Relaxed crystal structures

Sc8OsV7O32 (C2), relaxed in r2SCAN:
{"group": "C2", "cell": {"a": 9.565, "b": 21.162, "c": 6.649, "beta": 131.86}, "sites": [["Sc", "2a", 0, 0, 0], ["Sc", "2a", 0, 0.499, 0], ["Sc", "2b", 0, 0.2544, 0.5], ["Sc", "2b", 0, 0.7549, 0.5], ["Sc", "4c", 0.2449, 0.627, 0.4992], ["Sc", "4c", 0.2461, 0.3758, 0.9957], ["Os", "2a", 0, 0.2339, 0], ["V", "2a", 0, 0.7419, 0], ["V", "2b", 0, 0.4952, 0.5], ["V", "2b", 0, 0.9964, 0.5], ["V", "4c", 0.2454, 0.6308, 0.0011], ["V", "4c", 0.2489, 0.883, 0.4994], ["O", "4c", 0.0286, 0.1712, 0.7741], ["O", "4c", 0.0294, 0.9181, 0.2367], ["O", "4c", 0.0303, 0.4186, 0.2392], ["O", "4c", 0.0324, 0.6663, 0.7516], ["O", "4c", 0.0464, 0.7897, 0.846], ["O", "4c", 0.0489, 0.0422, 0.3417], ["O", "4c", 0.0498, 0.5412, 0.3437], ["O", "4c", 0.0578, 0.2906, 0.8475], ["O", "4c", 0.1972, 0.8385, 0.6548], ["O", "4c", 0.199, 0.3365, 0.6532], ["O", "4c", 0.2033, 0.5843, 0.1627], ["O", "4c", 0.2042, 0.0867, 0.1587], ["O", "4c", 0.2178, 0.9598, 0.7572], ["O", "4c", 0.219, 0.4594, 0.759], ["O", "4c", 0.226, 0.7062, 0.2551], ["O", "4c", 0.2492, 0.7124, 0.6871]]}

Sc8OsV7O32 (I-4), relaxed in r2SCAN:
{"group": "I-4", "cell": {"a": 6.888, "c": 21.191}, "sites": [["Os", "2a", 0, 0, 0], ["V", "2b", 0, 0, 0.5], ["V", "2c", 0, 0.5, 0.25], ["V", "2d", 0, 0.5, 0.75], ["V", "8g", 0.248, 0.2513, 0.8742], ["Sc", "4e", 0, 0, 0.2492], ["Sc", "4f", 0, 0.5, 0.0019], ["Sc", "8g", 0.2529, 0.254, 0.1264], ["O", "8g", 0.2229, 0.0525, 0.0421], ["O", "8g", 0.2127, 0.0482, 0.5413], ["O", "8g", 0.2107, 0.5468, 0.2917], ["O", "8g", 0.2122, 0.5472, 0.7909], ["O", "8g", 0.4619, 0.2982, 0.8337], ["O", "8g", 0.0347, 0.2011, 0.8339], ["O", "8g", 0.286, 0.0382, 0.9185], ["O", "8g", 0.2009, 0.4621, 0.9156]]}

Sc7V8TcO32 (C2), relaxed in r2SCAN:
{"group": "C2", "cell": {"a": 9.614, "b": 21.32, "c": 6.841, "beta": 134.57}, "sites": [["Sc", "2a", 0, 0, 0], ["Sc", "2a", 0, 0.4985, 0], ["Sc", "2b", 0, 0.747, 0.5], ["Sc", "4c", 0.2476, 0.8728, 0.0001], ["Sc", "4c", 0.2499, 0.6245, 0.4974], ["V", "2a", 0, 0.2423, 0], ["V", "2a", 0, 0.7377, 0], ["V", "2b", 0, 0.5002, 0.5], ["V", "2b", 0, 0.9988, 0.5], ["V", "4c", 0.2425, 0.8737, 0.4924], ["V", "4c", 0.2471, 0.622, 0.9946], ["Tc", "2b", 0, 0.2649, 0.5], ["O", "4c", 0.0343, 0.8324, 0.3362], ["O", "4c", 0.0346, 0.3347, 0.341], ["O", "4c", 0.0348, 0.5797, 0.8226], ["O", "4c", 0.0361, 0.0823, 0.8276], ["O", "4c", 0.0441, 0.2114, 0.2861], ["O", "4c", 0.0469, 0.9568, 0.7569], ["O", "4c", 0.048, 0.4575, 0.7562], ["O", "4c", 0.0507, 0.7054, 0.2832], ["O", "4c", 0.1964, 0.914, 0.2349], ["O", "4c", 0.2002, 0.2884, 0.1582], ["O", "4c", 0.1998, 0.4128, 0.2386], ["O", "4c", 0.2149, 0.0385, 0.6672], ["O", "4c", 0.217, 0.5397, 0.6696], ["O", "4c", 0.2184, 0.7874, 0.1683], ["O", "4c", 0.2279, 0.6664, 0.7621], ["O", "4c", 0.2343, 0.1621, 0.7744]]}

Sc7NbV8O32 (C2), relaxed in r2SCAN:
{"group": "C2", "cell": {"a": 9.609, "b": 21.157, "c": 6.716, "beta": 133.35}, "sites": [["Sc", "2a", 0, 0, 0], ["Sc", "2a", 0, 0.4995, 0], ["Sc", "2b", 0, 0.2515, 0.5], ["Sc", "4c", 0.2472, 0.3739, 0.9982], ["Sc", "4c", 0.2499, 0.6266, 0.4978], ["Nb", "2b", 0, 0.7514, 0.5], ["V", "2a", 0, 0.2475, 0], ["V", "2a", 0, 0.7408, 0], ["V", "2b", 0, 0.4979, 0.5], ["V", "2b", 0, 0.9974, 0.5], ["V", "4c", 0.2481, 0.1303, 0.997], ["V", "4c", 0.2477, 0.8792, 0.4961], ["O", "4c", 0.0287, 0.1691, 0.755], ["O", "4c", 0.0302, 0.6684, 0.7396], ["O", "4c", 0.0326, 0.9172, 0.2361], ["O", "4c", 0.0363, 0.4171, 0.2413], ["O", "4c", 0.0501, 0.0415, 0.3411], ["O", "4c", 0.0513, 0.5415, 0.3418], ["O", "4c", 0.0506, 0.7872, 0.8205], ["O", "4c", 0.0543, 0.2924, 0.84], ["O", "4c", 0.1945, 0.8351, 0.6537], ["O", "4c", 0.2029, 0.0867, 0.1607], ["O", "4c", 0.2032, 0.5849, 0.1587], ["O", "4c", 0.2099, 0.3342, 0.6679], ["O", "4c", 0.215, 0.4591, 0.7603], ["O", "4c", 0.2155, 0.9588, 0.7605], ["O", "4c", 0.2281, 0.7062, 0.2651], ["O", "4c", 0.2422, 0.2138, 0.2885]]}

Sc7CrV8O32 (C2), relaxed in r2SCAN:
{"group": "C2", "cell": {"a": 9.591, "b": 21.355, "c": 6.664, "beta": 133.17}, "sites": [["Sc", "2a", 0, 0, 0], ["Sc", "2a", 0, 0.5, 0], ["Sc", "2b", 0, 0.2522, 0.5], ["Sc", "4c", 0.2454, 0.8772, 0.9925], ["Sc", "4c", 0.2489, 0.1269, 0.5009], ["Cr", "2b", 0, 0.733, 0.5], ["V", "2a", 0, 0.2478, 0], ["V", "2a", 0, 0.7507, 0], ["V", "2b", 0, 0.4966, 0.5], ["V", "2b", 0, 0.9984, 0.5], ["V", "4c", 0.2469, 0.1321, 0.998], ["V", "4c", 0.2474, 0.3821, 0.5021], ["O", "4c", 0.0274, 0.6666, 0.7235], ["O", "4c", 0.0279, 0.1695, 0.7368], ["O", "4c", 0.0281, 0.4197, 0.2405], ["O", "4c", 0.0304, 0.9188, 0.2374], ["O", "4c", 0.0449, 0.7888, 0.8203], ["O", "4c", 0.0492, 0.2915, 0.8428], ["O", "4c", 0.0513, 0.0429, 0.3441], ["O", "4c", 0.0507, 0.5416, 0.3442], ["O", "4c", 0.1972, 0.0877, 0.154], ["O", "4c", 0.1995, 0.588, 0.1535], ["O", "4c", 0.2039, 0.3351, 0.6663], ["O", "4c", 0.2129, 0.7092, 0.2486], ["O", "4c", 0.2138, 0.8411, 0.6678], ["O", "4c", 0.2186, 0.9619, 0.763], ["O", "4c", 0.2208, 0.4602, 0.7625], ["O", "4c", 0.224, 0.2112, 0.2668]]}

MnSc7V8O32 (P1), relaxed in r2SCAN:
{"group": "P1", "cell": {"a": 6.738, "b": 11.814, "c": 6.946, "alpha": 106.69, "beta": 90.83, "gamma": 108.02}, "sites": [["Mn", "1a", 0.56, 0.84, 0.2936], ["Sc", "1a", 0.1965, 0.6235, 0.9384], ["Sc", "1a", 0.3122, 0.3708, 0.5616], ["Sc", "1a", 0.9263, 0.125, 0.1912], ["Sc", "1a", 0.0529, 0.877, 0.8189], ["Sc", "1a", 0.7017, 0.6226, 0.4391], ["Sc", "1a", 0.8144, 0.3706, 0.06], ["Sc", "1a", 0.431, 0.126, 0.685], ["V", "1a", 0.0477, 0.8702, 0.3102], ["V", "1a", 0.702, 0.6262, 0.9363], ["V", "1a", 0.8109, 0.37, 0.5606], ["V", "1a", 0.4306, 0.1313, 0.192], ["V", "1a", 0.5463, 0.8661, 0.8063], ["V", "1a", 0.2087, 0.6342, 0.4466], ["V", "1a", 0.3101, 0.3671, 0.0598], ["V", "1a", 0.9354, 0.1322, 0.6958], ["O", "1a", 0.7783, 0.7087, 0.7606], ["O", "1a", 0.9811, 0.7906, 0.4889], ["O", "1a", 0.291, 0.9642, 0.406], ["O", "1a", 0.4453, 0.543, 0.8439], ["O", "1a", 0.6883, 0.6939, 0.1902], ["O", "1a", 0.0616, 0.79, 0.0582], ["O", "1a", 0.8534, 0.9414, 0.2998], ["O", "1a", 0.8643, 0.5405, 0.9426], ["O", "1a", 0.5157, 0.2074, 0.0118], ["O", "1a", 0.7262, 0.2927, 0.7385], ["O", "1a", 0.0677, 0.455, 0.6524], ["O", "1a", 0.1705, 0.0414, 0.1007], ["O", "1a", 0.4334, 0.2116, 0.4479], ["O", "1a", 0.8183, 0.2953, 0.3079], ["O", "1a", 0.6518, 0.4581, 0.5537], ["O", "1a", 0.5951, 0.0511, 0.1952], ["O", "1a", 0.2911, 0.7124, 0.2616], ["O", "1a", 0.4809, 0.7929, 0.9995], ["O", "1a", 0.796, 0.9545, 0.9045], ["O", "1a", 0.9556, 0.5485, 0.3493], ["O", "1a", 0.2032, 0.7091, 0.7005], ["O", "1a", 0.5721, 0.795, 0.548], ["O", "1a", 0.3857, 0.9521, 0.8038], ["O", "1a", 0.3656, 0.5463, 0.4479], ["O", "1a", 0.0216, 0.2042, 0.5094], ["O", "1a", 0.224, 0.2924, 0.2404], ["O", "1a", 0.5666, 0.4517, 0.1533], ["O", "1a", 0.6831, 0.0507, 0.6115], ["O", "1a", 0.9323, 0.2105, 0.9523], ["O", "1a", 0.3129, 0.2913, 0.8043], ["O", "1a", 0.1527, 0.4567, 0.0546], ["O", "1a", 0.0938, 0.043, 0.7043]]}

MnSc7V8O32 (P1), relaxed in r2SCANh:
{"group": "P1", "cell": {"a": 6.736, "b": 11.792, "c": 6.91, "alpha": 106.63, "beta": 90.72, "gamma": 108.04}, "sites": [["Mn", "1a", 0.5595, 0.8404, 0.2938], ["Sc", "1a", 0.1955, 0.6239, 0.9385], ["Sc", "1a", 0.3113, 0.3709, 0.5615], ["Sc", "1a", 0.9254, 0.1249, 0.1916], ["Sc", "1a", 0.0526, 0.8773, 0.8188], ["Sc", "1a", 0.7008, 0.623, 0.439], ["Sc", "1a", 0.8133, 0.3707, 0.06], ["Sc", "1a", 0.4302, 0.1262, 0.6853], ["V", "1a", 0.0479, 0.8713, 0.3104], ["V", "1a", 0.6998, 0.625, 0.9352], ["V", "1a", 0.8108, 0.3713, 0.5613], ["V", "1a", 0.4295, 0.1305, 0.1918], ["V", "1a", 0.5469, 0.8672, 0.8067], ["V", "1a", 0.2065, 0.6333, 0.4457], ["V", "1a", 0.3097, 0.3684, 0.0604], ["V", "1a", 0.9341, 0.1315, 0.6958], ["O", "1a", 0.7783, 0.7086, 0.7621], ["O", "1a", 0.9797, 0.7909, 0.4876], ["O", "1a", 0.2902, 0.9643, 0.4064], ["O", "1a", 0.4441, 0.5429, 0.8435], ["O", "1a", 0.6872, 0.6935, 0.1883], ["O", "1a", 0.0632, 0.791, 0.0597], ["O", "1a", 0.8532, 0.9415, 0.2995], ["O", "1a", 0.8632, 0.5407, 0.9422], ["O", "1a", 0.5157, 0.2071, 0.0129], ["O", "1a", 0.7245, 0.2932, 0.7373], ["O", "1a", 0.0668, 0.4552, 0.6523], ["O", "1a", 0.17, 0.0416, 0.1008], ["O", "1a", 0.4309, 0.2113, 0.4466], ["O", "1a", 0.8179, 0.2957, 0.3097], ["O", "1a", 0.6509, 0.4584, 0.5538], ["O", "1a", 0.5942, 0.0512, 0.1961], ["O", "1a", 0.2915, 0.7124, 0.2627], ["O", "1a", 0.4798, 0.7931, 0.998], ["O", "1a", 0.7951, 0.9549, 0.9047], ["O", "1a", 0.9544, 0.5484, 0.349], ["O", "1a", 0.2009, 0.7087, 0.6985], ["O", "1a", 0.5732, 0.7959, 0.5493], ["O", "1a", 0.3855, 0.952, 0.8039], ["O", "1a", 0.3645, 0.5467, 0.4479], ["O", "1a", 0.0214, 0.2041, 0.5107], ["O", "1a", 0.2223, 0.293, 0.2394], ["O", "1a", 0.5653, 0.4517, 0.1531], ["O", "1a", 0.6829, 0.0511, 0.6116], ["O", "1a", 0.9302, 0.2103, 0.9512], ["O", "1a", 0.3128, 0.2917, 0.8059], ["O", "1a", 0.1516, 0.4569, 0.0546], ["O", "1a", 0.093, 0.0431, 0.7045]]}

Sc8RuV7O32 (C2), relaxed in r2SCAN:
{"group": "C2", "cell": {"a": 9.565, "b": 21.167, "c": 6.652, "beta": 132}, "sites": [["Sc", "2a", 0, 0, 0], ["Sc", "2a", 0, 0.4992, 0], ["Sc", "2b", 0, 0.2531, 0.5], ["Sc", "2b", 0, 0.7543, 0.5], ["Sc", "4c", 0.2457, 0.6271, 0.4994], ["Sc", "4c", 0.2476, 0.376, 0.9979], ["Ru", "2a", 0, 0.2348, 0], ["V", "2a", 0, 0.7427, 0], ["V", "2b", 0, 0.4953, 0.5], ["V", "2b", 0, 0.9963, 0.5], ["V", "4c", 0.2465, 0.6307, 0.0008], ["V", "4c", 0.2496, 0.8824, 0.4993], ["O", "4c", 0.0287, 0.1708, 0.7682], ["O", "4c", 0.0304, 0.4182, 0.2389], ["O", "4c", 0.0301, 0.9179, 0.2371], ["O", "4c", 0.0326, 0.6665, 0.7504], ["O", "4c", 0.0471, 0.7901, 0.8457], ["O", "4c", 0.0494, 0.0419, 0.3422], ["O", "4c", 0.0498, 0.5411, 0.3434], ["O", "4c", 0.0561, 0.2904, 0.8476], ["O", "4c", 0.1975, 0.8381, 0.6547], ["O", "4c", 0.1981, 0.3362, 0.6535], ["O", "4c", 0.2032, 0.0865, 0.1584], ["O", "4c", 0.2032, 0.5846, 0.1619], ["O", "4c", 0.218, 0.9597, 0.7585], ["O", "4c", 0.2188, 0.4592, 0.7592], ["O", "4c", 0.2246, 0.7068, 0.2559], ["O", "4c", 0.2485, 0.2118, 0.3086]]}

Sc8V7WO32 (P1), relaxed in r2SCAN:
{"group": "P1", "cell": {"a": 6.736, "b": 11.646, "c": 7.046, "alpha": 107.28, "beta": 91.12, "gamma": 106.63}, "sites": [["Sc", "1a", 0.5625, 0.875, 0.3125], ["Sc", "1a", 0.1905, 0.6226, 0.9324], ["Sc", "1a", 0.3161, 0.3795, 0.5708], ["Sc", "1a", 0.9398, 0.1353, 0.1882], ["Sc", "1a", 0.0613, 0.8794, 0.8149], ["Sc", "1a", 0.6906, 0.6305, 0.4465], ["Sc", "1a", 0.8176, 0.3833, 0.06], ["Sc", "1a", 0.4437, 0.1318, 0.6942], ["W", "1a", 0.0508, 0.8623, 0.3031], ["V", "1a", 0.6934, 0.6321, 0.9385], ["V", "1a", 0.8086, 0.3701, 0.5586], ["V", "1a", 0.4441, 0.1381, 0.1944], ["V", "1a", 0.5613, 0.8664, 0.8096], ["V", "1a", 0.1953, 0.6354, 0.4448], ["V", "1a", 0.3143, 0.3718, 0.0616], ["V", "1a", 0.9437, 0.1373, 0.6928], ["O", "1a", 0.7701, 0.7146, 0.7583], ["O", "1a", 0.9793, 0.7956, 0.5049], ["O", "1a", 0.3122, 0.9596, 0.4067], ["O", "1a", 0.4304, 0.545, 0.839], ["O", "1a", 0.7235, 0.7223, 0.2103], ["O", "1a", 0.0725, 0.7939, 0.04], ["O", "1a", 0.8968, 0.964, 0.3028], ["O", "1a", 0.8697, 0.5463, 0.9542], ["O", "1a", 0.5267, 0.2126, 0.0146], ["O", "1a", 0.7276, 0.2941, 0.7374], ["O", "1a", 0.0604, 0.4571, 0.65], ["O", "1a", 0.1912, 0.0475, 0.1004], ["O", "1a", 0.4364, 0.212, 0.449], ["O", "1a", 0.816, 0.2956, 0.3048], ["O", "1a", 0.6485, 0.4605, 0.557], ["O", "1a", 0.6043, 0.0491, 0.2015], ["O", "1a", 0.2594, 0.7183, 0.2659], ["O", "1a", 0.4828, 0.7936, 0.9942], ["O", "1a", 0.8098, 0.9605, 0.9055], ["O", "1a", 0.9435, 0.5486, 0.3525], ["O", "1a", 0.1926, 0.7098, 0.6961], ["O", "1a", 0.5628, 0.7949, 0.5495], ["O", "1a", 0.399, 0.9556, 0.8047], ["O", "1a", 0.357, 0.5468, 0.4436], ["O", "1a", 0.0266, 0.212, 0.5138], ["O", "1a", 0.2312, 0.2953, 0.2382], ["O", "1a", 0.5655, 0.4631, 0.1528], ["O", "1a", 0.6933, 0.0481, 0.5969], ["O", "1a", 0.9363, 0.2129, 0.9462], ["O", "1a", 0.317, 0.2936, 0.8075], ["O", "1a", 0.1513, 0.4596, 0.0575], ["O", "1a", 0.1055, 0.0469, 0.6965]]}

Sc7V8MoO32 (C2), relaxed in r2SCAN:
{"group": "C2", "cell": {"a": 9.659, "b": 21.295, "c": 6.755, "beta": 133.93}, "sites": [["Sc", "2a", 0, 0, 0], ["Sc", "2a", 0, 0.4997, 0], ["Sc", "2b", 0, 0.2525, 0.5], ["Sc", "4c", 0.2481, 0.8766, 0.9962], ["Sc", "4c", 0.2493, 0.1256, 0.5012], ["V", "2a", 0, 0.2503, 0], ["V", "2a", 0, 0.7519, 0], ["V", "2b", 0, 0.498, 0.5], ["V", "2b", 0, 0.999, 0.5], ["V", "4c", 0.2458, 0.1284, 0.9945], ["V", "4c", 0.2489, 0.3802, 0.5017], ["Mo", "2b", 0, 0.739, 0.5], ["O", "4c", 0.0311, 0.4189, 0.2394], ["O", "4c", 0.0325, 0.1682, 0.7368], ["O", "4c", 0.0321, 0.9181, 0.2362], ["O", "4c", 0.0343, 0.6664, 0.7309], ["O", "4c", 0.0484, 0.7896, 0.8233], ["O", "4c", 0.0492, 0.0426, 0.3409], ["O", "4c", 0.0498, 0.5419, 0.3423], ["O", "4c", 0.0519, 0.292, 0.8413], ["O", "4c", 0.197, 0.0865, 0.1568], ["O", "4c", 0.1988, 0.5858, 0.1576], ["O", "4c", 0.2057, 0.3344, 0.6676], ["O", "4c", 0.2091, 0.7094, 0.2509], ["O", "4c", 0.2103, 0.8388, 0.6658], ["O", "4c", 0.2157, 0.9607, 0.7607], ["O", "4c", 0.2174, 0.4599, 0.7617], ["O", "4c", 0.2181, 0.2114, 0.2685]]}

FeSc8V7O32 (P1), relaxed in r2SCAN:
{"group": "P1", "cell": {"a": 6.667, "b": 11.66, "c": 7.04, "alpha": 107.23, "beta": 91.58, "gamma": 106.72}, "sites": [["Sc", "1a", 0.5625, 0.875, 0.3125], ["Sc", "1a", 0.2014, 0.6291, 0.9388], ["Sc", "1a", 0.3228, 0.3741, 0.5631], ["Sc", "1a", 0.9475, 0.1268, 0.1873], ["Sc", "1a", 0.0715, 0.8787, 0.8162], ["Sc", "1a", 0.7052, 0.6287, 0.4409], ["Sc", "1a", 0.8219, 0.3741, 0.0632], ["Sc", "1a", 0.441, 0.1261, 0.6882], ["Fe", "1a", 0.0418, 0.8515, 0.3002], ["V", "1a", 0.711, 0.6378, 0.9429], ["V", "1a", 0.8196, 0.3663, 0.5596], ["V", "1a", 0.4508, 0.1345, 0.1931], ["V", "1a", 0.5609, 0.865, 0.8068], ["V", "1a", 0.211, 0.636, 0.4451], ["V", "1a", 0.3202, 0.3679, 0.0598], ["V", "1a", 0.9451, 0.1337, 0.6905], ["O", "1a", 0.7824, 0.7072, 0.7579], ["O", "1a", 0.9859, 0.7978, 0.508], ["O", "1a", 0.2954, 0.9467, 0.3951], ["O", "1a", 0.4574, 0.5477, 0.855], ["O", "1a", 0.7273, 0.7186, 0.2059], ["O", "1a", 0.0753, 0.7964, 0.044], ["O", "1a", 0.9045, 0.9548, 0.3033], ["O", "1a", 0.8681, 0.5463, 0.9483], ["O", "1a", 0.5316, 0.2101, 0.0131], ["O", "1a", 0.7368, 0.2918, 0.7391], ["O", "1a", 0.0734, 0.4567, 0.6561], ["O", "1a", 0.1975, 0.0484, 0.095], ["O", "1a", 0.4416, 0.2074, 0.4475], ["O", "1a", 0.8235, 0.2922, 0.3039], ["O", "1a", 0.6577, 0.4553, 0.5535], ["O", "1a", 0.6114, 0.0442, 0.2013], ["O", "1a", 0.2835, 0.7068, 0.257], ["O", "1a", 0.4927, 0.7909, 0.9918], ["O", "1a", 0.8134, 0.956, 0.9016], ["O", "1a", 0.9564, 0.5476, 0.3504], ["O", "1a", 0.2038, 0.711, 0.6992], ["O", "1a", 0.5672, 0.7902, 0.5516], ["O", "1a", 0.4052, 0.9578, 0.8048], ["O", "1a", 0.3682, 0.5447, 0.4509], ["O", "1a", 0.0298, 0.2093, 0.5125], ["O", "1a", 0.2368, 0.2934, 0.2399], ["O", "1a", 0.5738, 0.4591, 0.1572], ["O", "1a", 0.6899, 0.0436, 0.5909], ["O", "1a", 0.941, 0.208, 0.9462], ["O", "1a", 0.3271, 0.2945, 0.8047], ["O", "1a", 0.1567, 0.4554, 0.0524], ["O", "1a", 0.1112, 0.0489, 0.7026]]}
